Relaxed structures from a DFT study of NH2 adsorbed on Ru(0001) precovered with 2.9 tmm per nm²

They can include metastable forms and reference structures, such as a clean host or a free molecule. Learned potentials proposed many of the starting structures, and made any amorphous part.

A slab (C12H20NRu64), relaxed in rev-vdW-DF2 with the first 32 atoms held:
97
Lattice="10.8425 0 0 -5.4212 9.3898 0 0 0 22.5" pbc="T T F"
Ru 0 1.565 6
Ru 2.711 1.565 6
Ru 5.421 1.565 6
Ru 8.132 1.565 6
Ru -1.355 3.912 6
Ru 1.355 3.912 6
Ru 4.066 3.912 6
Ru 6.777 3.912 6
Ru -2.711 6.26 6
Ru 0 6.26 6
Ru 2.711 6.26 6
Ru 5.421 6.26 6
Ru -4.066 8.607 6
Ru -1.355 8.607 6
Ru 1.355 8.607 6
Ru 4.066 8.607 6
Ru 1.355 0.783 8.138
Ru 4.066 0.783 8.138
Ru 6.777 0.783 8.138
Ru 9.487 0.783 8.138
Ru 0 3.13 8.138
Ru 2.711 3.13 8.138
Ru 5.421 3.13 8.138
Ru 8.132 3.13 8.138
Ru -1.355 5.477 8.138
Ru 1.355 5.477 8.138
Ru 4.066 5.477 8.138
Ru 6.777 5.477 8.138
Ru -2.711 7.825 8.138
Ru 0 7.825 8.138
Ru 2.711 7.825 8.138
Ru 5.421 7.825 8.138
Ru -0.003 1.568 10.255
Ru 2.719 1.559 10.261
Ru 5.429 1.567 10.277
Ru 8.141 1.572 10.268
Ru -1.349 3.91 10.257
Ru 1.346 3.917 10.273
Ru 4.079 3.908 10.255
Ru 6.781 3.907 10.263
Ru -2.706 6.239 10.274
Ru 0.001 6.246 10.258
Ru 2.706 6.258 10.264
Ru 5.432 6.251 10.26
Ru -4.069 8.606 10.269
Ru -1.349 8.616 10.264
Ru 1.362 8.614 10.265
Ru 4.078 8.608 10.269
Ru 1.415 0.791 12.334
Ru 3.998 0.794 12.349
Ru 6.789 0.781 12.308
Ru 2.698 3.17 12.284
Ru 4.038 5.502 12.34
Ru -2.736 7.779 12.287
Ru 2.729 7.832 12.289
Ru 5.428 7.824 12.3
Ru 9.524 0.729 12.352
Ru 0.015 3.122 12.373
Ru 5.395 3.116 12.367
Ru 8.136 3.089 12.365
Ru -1.373 5.524 12.356
Ru 1.344 5.524 12.368
Ru 6.771 5.473 12.367
Ru 0.018 7.893 12.354
N 2.678 0.769 14.04
C 8.273 2.5 14.446
C -1.371 6.361 14.375
C 9.76 0.504 14.52
C 9.615 1.934 14.482
C -0.098 2.848 14.519
C 5.186 3.309 14.513
C 5.285 4.759 14.497
C 4.063 5.512 14.493
C 6.535 5.483 14.515
C 1.14 6.096 14.462
C -0.038 6.958 14.454
C 0.14 8.373 14.52
H 2.676 1.597 14.646
H -2.179 7.075 14.631
H 7.509 1.755 14.722
H -2.777 9.339 14.654
H 10.736 0.111 14.825
H 2.016 6.641 14.829
H 0.82 2.427 14.944
H 4.2 2.963 14.855
H 3.199 4.966 14.877
H 4.137 6.536 14.882
H 6.436 6.515 14.879
H 1.122 8.73 14.85
H -0.688 8.998 14.851
H 3.492 9.336 14.934
H 5.987 2.774 15.02
H 8.157 3.416 15.036
H -0.348 3.817 14.96
H 7.38 4.971 14.971
H 1.023 5.145 14.996
H -1.507 5.444 14.967

A slab (C12H20NRu64), relaxed in rev-vdW-DF2 with the first 32 atoms held:
97
Lattice="10.8425 0 0 -5.4212 9.3898 0 0 0 22.5" pbc="T T F"
Ru 0 1.565 6
Ru 2.711 1.565 6
Ru 5.421 1.565 6
Ru 8.132 1.565 6
Ru -1.355 3.912 6
Ru 1.355 3.912 6
Ru 4.066 3.912 6
Ru 6.777 3.912 6
Ru -2.711 6.26 6
Ru 0 6.26 6
Ru 2.711 6.26 6
Ru 5.421 6.26 6
Ru -4.066 8.607 6
Ru -1.355 8.607 6
Ru 1.355 8.607 6
Ru 4.066 8.607 6
Ru 1.355 0.783 8.138
Ru 4.066 0.783 8.138
Ru 6.777 0.783 8.138
Ru 9.487 0.783 8.138
Ru 0 3.13 8.138
Ru 2.711 3.13 8.138
Ru 5.421 3.13 8.138
Ru 8.132 3.13 8.138
Ru -1.355 5.477 8.138
Ru 1.355 5.477 8.138
Ru 4.066 5.477 8.138
Ru 6.777 5.477 8.138
Ru -2.711 7.825 8.138
Ru 0 7.825 8.138
Ru 2.711 7.825 8.138
Ru 5.421 7.825 8.138
Ru -0.002 1.567 10.267
Ru 2.733 1.567 10.262
Ru 5.424 1.551 10.257
Ru 8.137 1.556 10.27
Ru -1.354 3.903 10.277
Ru 1.353 3.912 10.266
Ru 4.069 3.913 10.255
Ru 6.783 3.911 10.267
Ru -2.699 6.266 10.264
Ru -0.003 6.267 10.251
Ru 2.725 6.265 10.264
Ru 5.426 6.263 10.261
Ru -4.053 8.592 10.27
Ru -1.351 8.61 10.27
Ru 1.357 8.604 10.268
Ru 4.067 8.605 10.255
Ru 1.385 0.753 12.275
Ru 6.787 0.846 12.347
Ru 0.058 3.128 12.346
Ru 2.641 3.146 12.337
Ru 8.148 3.099 12.316
Ru 5.39 3.197 12.34
Ru 1.382 5.516 12.281
Ru 4.039 5.473 12.302
Ru 6.782 5.478 12.293
Ru 4.069 0.825 12.384
Ru 9.528 0.786 12.369
Ru -1.357 5.422 12.353
Ru -2.696 7.802 12.379
Ru 0.022 7.798 12.361
Ru 2.721 7.842 12.368
Ru 5.439 7.797 12.356
N 1.359 3.101 14.035
C 6.756 1.752 14.333
C 5.393 2.288 14.434
C 9.742 0.655 14.515
C 4.285 1.33 14.496
C 5.208 3.708 14.488
C -1.426 5.236 14.513
C -1.304 6.668 14.493
C 0.003 7.288 14.466
C -2.507 7.468 14.515
C 5.374 7.809 14.516
C 2.898 7.934 14.529
C 4.176 8.6 14.506
H 1.368 2.276 14.644
H 7.523 2.529 14.556
H 1.387 3.924 14.646
H -0.104 0.971 14.85
H 4.229 4.086 14.805
H 6.055 4.307 14.842
H 0.809 6.599 14.754
H 3.369 1.747 14.932
H -0.573 4.668 14.892
H -2.386 4.845 14.873
H 5.268 6.792 14.914
H -3.358 6.896 14.89
H 2.941 6.914 14.931
H -4.607 8.343 14.914
H 2.075 8.51 14.947
H 4.563 0.394 14.994
H 6.95 0.872 14.964
H 8.961 1.222 15.023
H 0.083 8.237 15.008
H -2.421 8.454 14.984

A slab (C12H20NRu64), relaxed in rev-vdW-DF2 with the first 32 atoms held:
97
Lattice="10.8425 0 0 -5.4212 9.3898 0 0 0 22.5" pbc="T T F"
Ru 0 1.565 6
Ru 2.711 1.565 6
Ru 5.421 1.565 6
Ru 8.132 1.565 6
Ru -1.355 3.912 6
Ru 1.355 3.912 6
Ru 4.066 3.912 6
Ru 6.777 3.912 6
Ru -2.711 6.26 6
Ru 0 6.26 6
Ru 2.711 6.26 6
Ru 5.421 6.26 6
Ru -4.066 8.607 6
Ru -1.355 8.607 6
Ru 1.355 8.607 6
Ru 4.066 8.607 6
Ru 1.355 0.783 8.138
Ru 4.066 0.783 8.138
Ru 6.777 0.783 8.138
Ru 9.487 0.783 8.138
Ru 0 3.13 8.138
Ru 2.711 3.13 8.138
Ru 5.421 3.13 8.138
Ru 8.132 3.13 8.138
Ru -1.355 5.477 8.138
Ru 1.355 5.477 8.138
Ru 4.066 5.477 8.138
Ru 6.777 5.477 8.138
Ru -2.711 7.825 8.138
Ru 0 7.825 8.138
Ru 2.711 7.825 8.138
Ru 5.421 7.825 8.138
Ru -1.344 3.9 10.237
Ru -4.061 8.577 10.243
Ru -0.012 1.586 10.273
Ru 2.733 1.568 10.253
Ru 5.432 1.565 10.284
Ru 8.149 1.552 10.253
Ru 1.348 3.906 10.294
Ru 4.077 3.91 10.286
Ru 6.77 3.906 10.254
Ru 0.023 6.241 10.258
Ru 5.424 6.242 10.274
Ru -2.709 6.253 10.276
Ru 2.717 6.252 10.274
Ru -1.349 8.606 10.26
Ru 1.376 8.599 10.258
Ru 4.071 8.602 10.277
Ru 1.418 0.733 12.28
Ru 4.084 0.786 12.299
Ru 6.808 0.785 12.299
Ru 2.682 3.135 12.325
Ru 8.202 3.117 12.31
Ru -1.343 5.489 12.273
Ru -2.709 7.812 12.293
Ru 5.396 7.807 12.306
Ru -0.033 7.855 12.337
Ru 9.551 0.71 12.372
Ru 5.474 3.091 12.371
Ru 1.328 5.496 12.387
Ru 4.073 5.453 12.378
Ru 6.817 5.475 12.367
Ru 2.699 7.849 12.37
Ru 0.028 3.111 12.564
N -1.513 3.291 14.031
C 2.258 0.215 14.3
C 10.58 0.318 14.347
C 1.184 2.485 14.326
C 1.052 1.003 14.368
H 2.278 2.761 14.4
C 5.677 3.139 14.537
C 5.597 4.583 14.503
C 4.288 5.211 14.507
C 6.767 5.438 14.532
C 1.048 5.825 14.517
C 1.057 7.282 14.498
C -0.192 7.991 14.503
C 2.302 8.039 14.49
H 3.192 0.711 14.61
H -1.533 4.176 14.552
H -3.216 8.553 14.626
H 5.258 8.64 14.637
H 9.327 2.539 14.726
H 2.167 9.09 14.792
H 6.632 2.716 14.869
H 3.505 4.554 14.901
H 0.092 5.418 14.878
H 6.572 6.443 14.928
H -1.065 7.437 14.869
H -0.155 9.029 14.854
H 9.784 0.743 14.985
H 4.81 2.642 14.99
H 7.661 4.992 14.978
H 1.889 5.361 15.036
H 4.277 6.197 14.984
H 3.139 7.583 15.026
H 0.694 3.053 15.132

A slab (C12H20NRu64), relaxed in rev-vdW-DF2 with the first 32 atoms held:
97
Lattice="10.8425 0 0 -5.4212 9.3898 0 0 0 22.5" pbc="T T F"
Ru 0 1.565 6
Ru 2.711 1.565 6
Ru 5.421 1.565 6
Ru 8.132 1.565 6
Ru -1.355 3.912 6
Ru 1.355 3.912 6
Ru 4.066 3.912 6
Ru 6.777 3.912 6
Ru -2.711 6.26 6
Ru 0 6.26 6
Ru 2.711 6.26 6
Ru 5.421 6.26 6
Ru -4.066 8.607 6
Ru -1.355 8.607 6
Ru 1.355 8.607 6
Ru 4.066 8.607 6
Ru 1.355 0.783 8.138
Ru 4.066 0.783 8.138
Ru 6.777 0.783 8.138
Ru 9.487 0.783 8.138
Ru 0 3.13 8.138
Ru 2.711 3.13 8.138
Ru 5.421 3.13 8.138
Ru 8.132 3.13 8.138
Ru -1.355 5.477 8.138
Ru 1.355 5.477 8.138
Ru 4.066 5.477 8.138
Ru 6.777 5.477 8.138
Ru -2.711 7.825 8.138
Ru 0 7.825 8.138
Ru 2.711 7.825 8.138
Ru 5.421 7.825 8.138
Ru 6.771 3.894 10.24
Ru 8.131 1.549 10.252
Ru 0.02 1.56 10.283
Ru 2.709 1.56 10.275
Ru 5.447 1.558 10.258
Ru -1.341 3.901 10.273
Ru 1.358 3.897 10.257
Ru 4.057 3.907 10.268
Ru 0.012 6.243 10.265
Ru 2.715 6.248 10.256
Ru -2.699 6.26 10.257
Ru 5.423 6.263 10.264
Ru -4.064 8.612 10.256
Ru -1.348 8.607 10.259
Ru 1.366 8.623 10.276
Ru 4.072 8.586 10.268
Ru 9.465 0.744 12.304
Ru 4.155 0.789 12.321
Ru 5.435 3.167 12.288
Ru -1.346 5.483 12.289
Ru 4.078 5.488 12.35
Ru 6.781 5.453 12.271
Ru -2.666 7.798 12.348
Ru 0.019 7.796 12.28
Ru 2.708 7.813 12.302
Ru 1.405 0.766 12.386
Ru -0.058 3.112 12.389
Ru 2.692 3.117 12.37
Ru 8.101 3.174 12.368
Ru 1.334 5.487 12.361
Ru 5.445 7.803 12.356
Ru 6.814 0.743 12.596
N 5.282 0.738 14.077
H 9.295 0.592 14.289
C 8.284 1.122 14.263
C 8.505 2.584 14.416
C -0.959 3.109 14.437
C 1.66 0.478 14.525
C 2.604 3.362 14.517
C 7.404 3.493 14.489
C 2.632 4.806 14.493
C 3.906 5.479 14.493
C 1.427 5.604 14.522
C -2.528 7.665 14.515
C 5.824 7.717 14.488
C -3.753 8.421 14.494
H 5.25 1.545 14.709
H 6.411 3.104 14.743
H -0.146 9.29 14.668
H -0.939 4.133 14.834
H 5.916 6.683 14.831
H 2.591 0.923 14.878
H 1.687 2.929 14.915
H 7.583 4.495 14.89
H 4.735 4.906 14.93
H 3.853 6.501 14.874
H -2.611 6.634 14.876
H 1.577 6.639 14.856
H -1.65 8.177 14.918
H 0.775 0.896 15.018
H -0.252 2.47 14.985
H 3.504 2.907 14.953
H 0.554 5.142 14.985
H 5.008 8.247 14.997
H 7.729 0.612 15.067
